Relaxed structures from a DFT study of BF3 adsorbed on Ru(0001)

They can include metastable forms and reference structures, such as a clean host or a free molecule. Learned potentials proposed many of the starting structures, and made any amorphous part.

A slab (BF3Ru64), relaxed in rev-vdW-DF2 with the first 32 atoms held:
68
Lattice="10.8425 0 0 -5.4212 9.3898 0 0 0 22.5" pbc="T T F"
Ru 0 1.565 6
Ru 2.711 1.565 6
Ru 5.421 1.565 6
Ru 8.132 1.565 6
Ru -1.355 3.912 6
Ru 1.355 3.912 6
Ru 4.066 3.912 6
Ru 6.777 3.912 6
Ru -2.711 6.26 6
Ru 0 6.26 6
Ru 2.711 6.26 6
Ru 5.421 6.26 6
Ru -4.066 8.607 6
Ru -1.355 8.607 6
Ru 1.355 8.607 6
Ru 4.066 8.607 6
Ru 1.355 0.783 8.138
Ru 4.066 0.783 8.138
Ru 6.777 0.783 8.138
Ru 9.487 0.783 8.138
Ru 0 3.13 8.138
Ru 2.711 3.13 8.138
Ru 5.421 3.13 8.138
Ru 8.132 3.13 8.138
Ru -1.355 5.477 8.138
Ru 1.355 5.477 8.138
Ru 4.066 5.477 8.138
Ru 6.777 5.477 8.138
Ru -2.711 7.825 8.138
Ru 0 7.825 8.138
Ru 2.711 7.825 8.138
Ru 5.421 7.825 8.138
Ru 0.007 1.558 10.271
Ru 2.72 1.562 10.271
Ru 5.428 1.561 10.283
Ru 8.137 1.562 10.271
Ru -1.35 3.907 10.269
Ru 1.366 3.906 10.27
Ru 4.073 3.906 10.271
Ru 6.784 3.906 10.271
Ru -2.705 6.257 10.271
Ru 0.007 6.258 10.269
Ru 2.72 6.257 10.271
Ru 5.429 6.255 10.264
Ru -4.058 8.603 10.264
Ru -1.346 8.604 10.271
Ru 1.361 8.605 10.271
Ru 4.074 8.603 10.265
Ru 1.354 0.78 12.325
Ru 9.495 0.78 12.326
Ru 0.003 3.123 12.329
Ru 2.693 3.14 12.326
Ru 8.159 3.142 12.327
Ru -1.356 5.478 12.329
Ru 1.362 5.479 12.329
Ru 4.067 5.48 12.325
Ru 6.782 5.48 12.326
Ru -2.71 7.819 12.326
Ru 0.003 7.796 12.327
Ru 2.716 7.82 12.326
Ru 5.424 7.823 12.33
Ru 4.043 0.766 12.361
Ru 6.804 0.767 12.361
Ru 5.424 3.157 12.361
B 5.423 1.564 14.498
F 4.265 0.895 14.828
F 6.583 0.894 14.822
F 5.424 2.901 14.827

A slab (BF3Ru64), relaxed in rev-vdW-DF2 with the first 32 atoms held:
68
Lattice="10.8425 0 0 -5.4212 9.3898 0 0 0 22.5" pbc="T T F"
Ru 0 1.565 6
Ru 2.711 1.565 6
Ru 5.421 1.565 6
Ru 8.132 1.565 6
Ru -1.355 3.912 6
Ru 1.355 3.912 6
Ru 4.066 3.912 6
Ru 6.777 3.912 6
Ru -2.711 6.26 6
Ru 0 6.26 6
Ru 2.711 6.26 6
Ru 5.421 6.26 6
Ru -4.066 8.607 6
Ru -1.355 8.607 6
Ru 1.355 8.607 6
Ru 4.066 8.607 6
Ru 1.355 0.783 8.138
Ru 4.066 0.783 8.138
Ru 6.777 0.783 8.138
Ru 9.487 0.783 8.138
Ru 0 3.13 8.138
Ru 2.711 3.13 8.138
Ru 5.421 3.13 8.138
Ru 8.132 3.13 8.138
Ru -1.355 5.477 8.138
Ru 1.355 5.477 8.138
Ru 4.066 5.477 8.138
Ru 6.777 5.477 8.138
Ru -2.711 7.825 8.138
Ru 0 7.825 8.138
Ru 2.711 7.825 8.138
Ru 5.421 7.825 8.138
Ru 0.007 1.561 10.268
Ru 2.718 1.561 10.273
Ru 5.428 1.561 10.268
Ru 8.139 1.561 10.27
Ru -1.348 3.908 10.269
Ru 1.362 3.908 10.268
Ru 4.073 3.908 10.268
Ru 6.784 3.908 10.269
Ru -2.704 6.256 10.269
Ru 0.007 6.256 10.27
Ru 2.718 6.256 10.269
Ru 5.428 6.256 10.27
Ru -4.059 8.603 10.268
Ru -1.349 8.603 10.268
Ru 1.362 8.603 10.269
Ru 4.073 8.603 10.269
Ru 1.357 0.78 12.334
Ru 4.071 0.78 12.334
Ru 6.779 0.781 12.332
Ru 9.49 0.781 12.332
Ru 0.002 3.129 12.332
Ru 2.713 3.13 12.334
Ru 5.425 3.129 12.332
Ru 8.135 3.128 12.333
Ru -1.352 5.476 12.333
Ru 1.358 5.476 12.332
Ru 4.069 5.476 12.332
Ru 6.779 5.476 12.333
Ru -2.708 7.822 12.332
Ru 0.003 7.823 12.332
Ru 2.713 7.823 12.332
Ru 5.424 7.823 12.332
B 2.72 1.564 15.638
F 1.56 0.924 15.667
F 3.854 0.879 15.663
F 2.746 2.889 15.666

A slab (BF3Ru64), relaxed in rev-vdW-DF2 with the first 32 atoms held:
68
Lattice="10.8425 0 0 -5.4212 9.3898 0 0 0 22.5" pbc="T T F"
Ru 0 1.565 6
Ru 2.711 1.565 6
Ru 5.421 1.565 6
Ru 8.132 1.565 6
Ru -1.355 3.912 6
Ru 1.355 3.912 6
Ru 4.066 3.912 6
Ru 6.777 3.912 6
Ru -2.711 6.26 6
Ru 0 6.26 6
Ru 2.711 6.26 6
Ru 5.421 6.26 6
Ru -4.066 8.607 6
Ru -1.355 8.607 6
Ru 1.355 8.607 6
Ru 4.066 8.607 6
Ru 1.355 0.783 8.138
Ru 4.066 0.783 8.138
Ru 6.777 0.783 8.138
Ru 9.487 0.783 8.138
Ru 0 3.13 8.138
Ru 2.711 3.13 8.138
Ru 5.421 3.13 8.138
Ru 8.132 3.13 8.138
Ru -1.355 5.477 8.138
Ru 1.355 5.477 8.138
Ru 4.066 5.477 8.138
Ru 6.777 5.477 8.138
Ru -2.711 7.825 8.138
Ru 0 7.825 8.138
Ru 2.711 7.825 8.138
Ru 5.421 7.825 8.138
Ru 0.007 1.561 10.271
Ru 2.717 1.561 10.269
Ru 5.429 1.561 10.269
Ru 8.139 1.561 10.271
Ru -1.348 3.908 10.271
Ru 1.363 3.909 10.267
Ru 4.073 3.908 10.27
Ru 6.783 3.909 10.267
Ru -2.703 6.255 10.269
Ru 0.007 6.255 10.269
Ru 2.717 6.256 10.27
Ru 5.429 6.256 10.27
Ru -4.059 8.604 10.269
Ru -1.348 8.603 10.269
Ru 1.363 8.604 10.269
Ru 4.073 8.602 10.267
Ru 1.36 0.78 12.333
Ru 4.069 0.781 12.332
Ru 6.778 0.78 12.333
Ru 9.49 0.781 12.335
Ru 0.003 3.128 12.334
Ru 2.714 3.128 12.332
Ru 5.424 3.128 12.332
Ru 8.135 3.128 12.334
Ru -1.352 5.477 12.333
Ru 1.358 5.476 12.332
Ru 4.069 5.476 12.333
Ru 6.779 5.476 12.332
Ru -2.708 7.823 12.332
Ru 0.003 7.823 12.332
Ru 2.713 7.823 12.332
Ru 5.424 7.823 12.332
B -1.348 2.345 15.649
F 9.494 1.02 15.675
F -0.2 3.007 15.676
F 8.347 3.008 15.678

A slab (BF3Ru64), relaxed in rev-vdW-DF2 with the first 32 atoms held:
68
Lattice="10.8425 0 0 -5.4212 9.3898 0 0 0 22.5" pbc="T T F"
Ru 0 1.565 6
Ru 2.711 1.565 6
Ru 5.421 1.565 6
Ru 8.132 1.565 6
Ru -1.355 3.912 6
Ru 1.355 3.912 6
Ru 4.066 3.912 6
Ru 6.777 3.912 6
Ru -2.711 6.26 6
Ru 0 6.26 6
Ru 2.711 6.26 6
Ru 5.421 6.26 6
Ru -4.066 8.607 6
Ru -1.355 8.607 6
Ru 1.355 8.607 6
Ru 4.066 8.607 6
Ru 1.355 0.783 8.138
Ru 4.066 0.783 8.138
Ru 6.777 0.783 8.138
Ru 9.487 0.783 8.138
Ru 0 3.13 8.138
Ru 2.711 3.13 8.138
Ru 5.421 3.13 8.138
Ru 8.132 3.13 8.138
Ru -1.355 5.477 8.138
Ru 1.355 5.477 8.138
Ru 4.066 5.477 8.138
Ru 6.777 5.477 8.138
Ru -2.711 7.825 8.138
Ru 0 7.825 8.138
Ru 2.711 7.825 8.138
Ru 5.421 7.825 8.138
Ru 0.007 1.561 10.27
Ru 2.717 1.561 10.268
Ru 5.428 1.561 10.273
Ru 8.139 1.561 10.268
Ru -1.348 3.908 10.269
Ru 1.363 3.908 10.269
Ru 4.072 3.908 10.268
Ru 6.784 3.908 10.268
Ru -2.704 6.256 10.27
Ru 0.007 6.256 10.269
Ru 2.718 6.256 10.27
Ru 5.428 6.256 10.269
Ru -4.059 8.604 10.269
Ru -1.348 8.603 10.268
Ru 1.362 8.603 10.268
Ru 4.073 8.603 10.269
Ru 1.358 0.781 12.332
Ru 4.067 0.78 12.335
Ru 6.781 0.78 12.334
Ru 9.49 0.781 12.332
Ru 0.003 3.128 12.332
Ru 2.712 3.129 12.332
Ru 5.424 3.13 12.334
Ru 8.136 3.129 12.332
Ru -1.353 5.476 12.333
Ru 1.358 5.476 12.333
Ru 4.069 5.476 12.332
Ru 6.78 5.476 12.332
Ru -2.708 7.823 12.332
Ru 0.003 7.822 12.332
Ru 2.714 7.823 12.332
Ru 5.424 7.823 12.332
B 5.428 1.575 15.636
F 4.282 0.911 15.664
F 6.576 0.913 15.665
F 5.427 2.899 15.663

A slab (BF3Ru64), relaxed in rev-vdW-DF2 with the first 32 atoms held:
68
Lattice="10.8425 0 0 -5.4212 9.3898 0 0 0 22.5" pbc="T T F"
Ru 0 1.565 6
Ru 2.711 1.565 6
Ru 5.421 1.565 6
Ru 8.132 1.565 6
Ru -1.355 3.912 6
Ru 1.355 3.912 6
Ru 4.066 3.912 6
Ru 6.777 3.912 6
Ru -2.711 6.26 6
Ru 0 6.26 6
Ru 2.711 6.26 6
Ru 5.421 6.26 6
Ru -4.066 8.607 6
Ru -1.355 8.607 6
Ru 1.355 8.607 6
Ru 4.066 8.607 6
Ru 1.355 0.783 8.138
Ru 4.066 0.783 8.138
Ru 6.777 0.783 8.138
Ru 9.487 0.783 8.138
Ru 0 3.13 8.138
Ru 2.711 3.13 8.138
Ru 5.421 3.13 8.138
Ru 8.132 3.13 8.138
Ru -1.355 5.477 8.138
Ru 1.355 5.477 8.138
Ru 4.066 5.477 8.138
Ru 6.777 5.477 8.138
Ru -2.711 7.825 8.138
Ru 0 7.825 8.138
Ru 2.711 7.825 8.138
Ru 5.421 7.825 8.138
Ru 0.005 1.562 10.271
Ru 2.72 1.562 10.272
Ru 5.43 1.557 10.267
Ru 8.138 1.557 10.267
Ru -1.346 3.911 10.267
Ru 1.363 3.907 10.265
Ru 4.071 3.912 10.267
Ru 6.784 3.908 10.265
Ru -2.699 6.256 10.267
Ru 0.009 6.257 10.284
Ru 2.717 6.256 10.283
Ru 5.424 6.256 10.267
Ru -4.059 8.601 10.272
Ru -1.35 8.604 10.264
Ru 1.362 8.601 10.284
Ru 4.074 8.603 10.265
Ru 1.359 0.78 12.33
Ru 4.066 0.789 12.326
Ru 6.781 0.806 12.328
Ru 9.492 0.789 12.327
Ru -0.003 3.122 12.327
Ru 2.719 3.122 12.327
Ru 5.424 3.128 12.328
Ru 8.135 3.128 12.329
Ru -1.373 5.462 12.328
Ru 4.091 5.463 12.327
Ru 6.779 5.476 12.328
Ru -2.716 7.821 12.326
Ru 5.432 7.822 12.327
Ru 1.359 5.471 12.361
Ru -0.001 7.826 12.36
Ru 2.718 7.825 12.361
B 1.358 7.041 14.534
F 1.358 5.703 14.856
F 0.2 7.711 14.856
F 2.518 7.708 14.856
